Relaxed structures from a DFT study of one Li atom on free-standing graphene with a 21.8° tilt boundary of pentagons and heptagons

They can include metastable forms and reference structures, such as a clean host or a free molecule. Learned potentials proposed many of the starting structures, and made any amorphous part.

A slab (C96Li, net moment 0.6 μB), relaxed in r2SCAN+rVV10:
97
Lattice="13.051 0 0 0 19.346 0 0 0 14" pbc="T T F"
C 1.51 0.001 6.206
C 2.895 0.001 6.213
C 8.02 0 6.233
C 9.41 0.001 6.214
C 5.093 0.721 6.233
C 11.611 0.724 6.207
C 3.745 1.107 6.229
C 10.258 1.105 6.226
C 0.951 1.395 6.234
C 12.604 1.722 6.231
C 4.213 15.932 6.25
C 10.733 15.932 6.242
C 5.606 16.261 6.249
C 12.13 16.256 6.236
C 1.848 16.819 6.235
C 8.365 16.826 6.24
C 3.258 16.966 6.227
C 9.776 16.967 6.225
C 6.079 17.634 6.236
C 12.604 17.625 6.206
C 0.951 17.952 6.214
C 7.471 17.963 6.237
C 3.745 18.24 6.211
C 10.258 18.241 6.206
C 5.093 18.626 6.222
C 11.611 18.623 6.194
C 7.471 1.384 6.256
C 6.079 1.712 6.259
C 3.259 2.381 6.261
C 9.777 2.38 6.261
C 1.848 2.528 6.268
C 8.365 2.52 6.273
C 5.606 3.085 6.286
C 12.13 3.091 6.274
C 4.213 3.415 6.29
C 10.733 3.414 6.284
C 1.385 3.872 6.297
C 7.907 3.868 6.303
C 0 4.165 6.302
C 6.524 4.162 6.31
C 3.741 4.74 6.32
C 10.264 4.739 6.318
C 2.321 4.942 6.323
C 8.843 4.939 6.325
C 6.06 5.516 6.337
C 12.585 5.517 6.332
C 4.677 5.81 6.342
C 11.201 5.809 6.338
C 11.637 11.057 6.349
C 6.504 11.383 6.349
C 13.029 11.382 6.348
C 2.804 12.047 6.343
C 9.329 12.048 6.34
C 4.218 12.19 6.333
C 10.743 12.19 6.329
C 0.453 12.754 6.318
C 6.978 12.755 6.32
C 1.847 13.08 6.313
C 8.371 13.082 6.313
C 4.677 13.537 6.302
C 11.201 13.537 6.297
C 6.06 13.831 6.296
C 12.585 13.829 6.29
C 2.321 14.404 6.281
C 8.843 14.407 6.281
C 3.741 14.606 6.278
C 10.264 14.607 6.274
C 0 15.181 6.26
C 6.524 15.184 6.269
C 1.385 15.474 6.257
C 7.907 15.478 6.262
C 1.847 6.266 6.353
C 8.371 6.265 6.354
C 0.453 6.593 6.354
C 6.978 6.592 6.357
C 4.218 7.157 6.365
C 10.743 7.156 6.362
C 2.804 7.3 6.376
C 9.329 7.299 6.373
C 6.504 7.964 6.372
C 13.029 7.964 6.371
C 5.111 8.29 6.371
C 11.637 8.289 6.368
C 2.318 8.57 6.397
C 8.843 8.569 6.393
C 0.965 8.956 6.388
C 7.491 8.956 6.387
C 3.17 9.673 6.393
C 4.557 9.673 6.376
C 9.695 9.673 6.388
C 11.082 9.673 6.372
C 0.965 10.391 6.377
C 7.491 10.391 6.375
C 2.318 10.777 6.379
C 8.843 10.777 6.375
C 5.111 11.057 6.353
Li 12.957 19.331 7.806

A slab (C96Li, net moment 0.5 μB), relaxed in r2SCAN+rVV10:
97
Lattice="13.051 0 0 0 19.346 0 0 0 14" pbc="T T F"
C 6.503 7.964 6.05
C 13.028 7.964 6.049
C 5.11 8.29 6.046
C 11.636 8.29 6.046
C 2.317 8.569 6.019
C 8.842 8.569 6.02
C 0.964 8.956 6.019
C 7.49 8.955 6.02
C 3.169 9.673 6.003
C 4.556 9.673 6.02
C 9.695 9.673 6.004
C 11.081 9.673 6.02
C 0.964 10.391 6.004
C 7.49 10.392 6.006
C 2.317 10.777 5.996
C 8.842 10.777 5.997
C 5.11 11.057 6.022
C 11.636 11.057 6.021
C 6.503 11.383 6.019
C 13.028 11.383 6.018
C 2.803 12.048 6.014
C 9.328 12.048 6.014
C 4.216 12.19 6.025
C 10.742 12.191 6.024
C 0.451 12.755 6.032
C 6.977 12.755 6.032
C 1.846 13.082 6.034
C 8.37 13.082 6.033
C 4.675 13.538 6.047
C 11.201 13.537 6.046
C 1.383 3.87 6.145
C 7.906 3.869 6.144
C 0 4.164 6.139
C 6.522 4.162 6.137
C 3.739 4.74 6.128
C 10.263 4.74 6.127
C 2.32 4.942 6.123
C 8.843 4.939 6.122
C 6.059 5.515 6.108
C 12.585 5.517 6.108
C 4.675 5.809 6.102
C 11.201 5.81 6.101
C 1.846 6.265 6.088
C 8.37 6.265 6.088
C 0.451 6.593 6.081
C 6.977 6.592 6.081
C 4.216 7.157 6.068
C 10.742 7.156 6.067
C 2.803 7.299 6.057
C 9.328 7.299 6.058
C 6.059 13.832 6.053
C 12.585 13.83 6.053
C 2.32 14.405 6.064
C 8.843 14.408 6.062
C 3.739 14.607 6.069
C 10.263 14.607 6.067
C 0 15.183 6.083
C 6.522 15.185 6.082
C 1.383 15.477 6.091
C 7.906 15.478 6.089
C 4.211 15.933 6.104
C 10.734 15.932 6.104
C 5.604 16.262 6.111
C 12.135 16.261 6.113
C 1.843 16.823 6.126
C 8.365 16.826 6.126
C 3.255 16.967 6.137
C 9.775 16.96 6.14
C 6.073 17.635 6.145
C 7.468 17.965 6.149
C 1.502 0 6.178
C 2.885 0 6.196
C 8.011 0 6.18
C 9.411 0 6.2
C 5.088 0.722 6.192
C 11.622 0.719 6.198
C 3.739 1.106 6.202
C 10.264 1.108 6.203
C 0.95 1.39 6.175
C 7.468 1.381 6.173
C 6.073 1.712 6.175
C 12.615 1.723 6.182
C 3.255 2.38 6.18
C 9.775 2.387 6.183
C 1.843 2.524 6.169
C 8.365 2.521 6.168
C 5.604 3.085 6.159
C 12.135 3.086 6.162
C 4.211 3.414 6.158
C 10.734 3.415 6.158
C 12.615 17.624 6.151
C 0.95 17.956 6.151
C 3.739 18.24 6.179
C 10.264 18.239 6.18
C 5.088 18.625 6.178
C 11.622 18.627 6.184
Li 10.672 19.328 8.004

A slab (C96Li, net moment 0.6 μB), relaxed in r2SCAN+rVV10:
97
Lattice="13.051 0 0 0 19.346 0 0 0 14" pbc="T T F"
C 1.505 0.006 6.138
C 2.89 0.005 6.124
C 8.021 0.007 6.136
C 9.411 0.011 6.12
C 5.092 0.724 6.127
C 11.618 0.73 6.131
C 3.742 1.11 6.121
C 10.266 1.11 6.122
C 0.949 1.392 6.145
C 7.472 1.388 6.144
C 6.077 1.715 6.142
C 12.608 1.72 6.146
C 3.256 2.381 6.14
C 9.779 2.384 6.143
C 9.772 16.971 6.146
C 12.616 17.639 6.142
C 3.742 18.244 6.135
C 10.261 18.25 6.117
C 5.091 18.63 6.136
C 11.622 18.64 6.129
C 1.843 2.524 6.15
C 8.367 2.523 6.151
C 5.605 3.087 6.157
C 12.133 3.088 6.16
C 4.212 3.415 6.159
C 10.736 3.415 6.163
C 1.383 3.872 6.171
C 7.908 3.871 6.172
C 0 4.165 6.178
C 6.524 4.163 6.176
C 3.74 4.741 6.185
C 10.265 4.741 6.188
C 2.32 4.942 6.189
C 8.844 4.941 6.191
C 6.06 5.517 6.2
C 12.586 5.518 6.202
C 4.676 5.81 6.206
C 11.202 5.811 6.208
C 1.847 6.266 6.219
C 8.372 6.266 6.219
C 0.452 6.593 6.225
C 6.978 6.593 6.224
C 4.217 7.158 6.234
C 10.743 7.158 6.235
C 2.804 7.3 6.245
C 9.329 7.3 6.245
C 6.504 7.965 6.249
C 6.977 12.756 6.25
C 1.849 13.083 6.248
C 8.37 13.082 6.247
C 4.677 13.538 6.235
C 11.202 13.536 6.234
C 6.06 13.833 6.229
C 12.588 13.83 6.228
C 2.323 14.407 6.22
C 8.842 14.408 6.218
C 3.742 14.609 6.216
C 10.262 14.603 6.215
C 0.007 15.181 6.203
C 6.522 15.187 6.204
C 1.387 15.479 6.196
C 7.905 15.48 6.196
C 4.213 15.936 6.188
C 10.733 15.931 6.175
C 5.605 16.264 6.182
C 12.139 16.263 6.169
C 1.846 16.828 6.17
C 8.358 16.829 6.167
C 3.258 16.971 6.163
C 6.076 17.639 6.158
C 0.958 17.965 6.154
C 7.469 17.968 6.153
C 13.03 7.965 6.251
C 5.111 8.29 6.251
C 11.636 8.29 6.252
C 2.318 8.57 6.28
C 8.843 8.57 6.277
C 0.965 8.956 6.277
C 7.491 8.956 6.275
C 3.17 9.674 6.292
C 4.557 9.674 6.273
C 9.696 9.674 6.289
C 11.082 9.674 6.272
C 0.966 10.392 6.287
C 7.491 10.393 6.284
C 2.318 10.778 6.295
C 8.843 10.778 6.292
C 5.111 11.057 6.265
C 11.637 11.057 6.265
C 6.504 11.384 6.266
C 13.03 11.382 6.268
C 2.805 12.048 6.27
C 9.329 12.049 6.269
C 4.218 12.191 6.258
C 10.743 12.19 6.258
C 0.454 12.755 6.251
Li 11.194 17.343 7.883
